Relaxed surfaces of CuScSi2O6 (C2/c)

Miller indices refer to the conventional cell with roughly a = 9.8 Å, b = 9.0 Å, c = 5.3 Å, beta = 110.3°. A slab's termination, or an adsorbate's site, needn't be the most stable one. Unless it was free, the lattice is the bulk crystal's, which may come from another functional.

A (110) slab (4 Cu, 24 O, 4 Sc and 8 Si atoms), relaxed in r2SCAN:
40
Lattice="5.3073 0 0 1.7305 6.5207 0 0 0 29.4464" pbc="T T F"
O 0.073 0.039 7.771
Cu 4.928 1.548 8.631
O 3.36 4.537 8.687
O 6.034 4.316 8.829
Si 1.978 5.388 8.831
Si 4.633 4.199 9.632
O 4.477 2.63 10.12
O 1.977 6.035 10.369
O 4.642 5.322 10.848
Sc 4.017 0.738 10.941
O 2.269 1.265 11.876
Sc 3.047 5.779 12.106
O 1.992 3.985 12.374
O 4.963 0.415 12.791
Si 2.254 2.497 12.947
Cu 5.687 4.791 13.069
O 3.742 2.522 13.633
O 4.117 5.551 13.92
Si 4.923 1.478 14.044
O 1.094 2.155 14.042
O 2.367 4.296 15.404
Si 3.845 4.973 15.403
O 4.651 0.9 15.527
O 5.026 3.929 15.814
Cu 3.082 1.66 16.377
Si 1.207 3.955 16.499
O 3.806 6.036 16.655
O 1.469 2.467 17.072
Sc 0.414 0.672 17.34
O 6.499 5.186 17.57
Sc 4.751 5.713 18.506
O 4.126 1.129 18.598
O 1.484 0.417 19.077
O 4.291 3.821 19.326
Si 4.135 2.253 19.815
Si 1.483 1.064 20.615
O 2.735 2.135 20.617
O 5.408 1.914 20.76
Cu 3.84 4.903 20.815
O 3.388 6.413 21.675
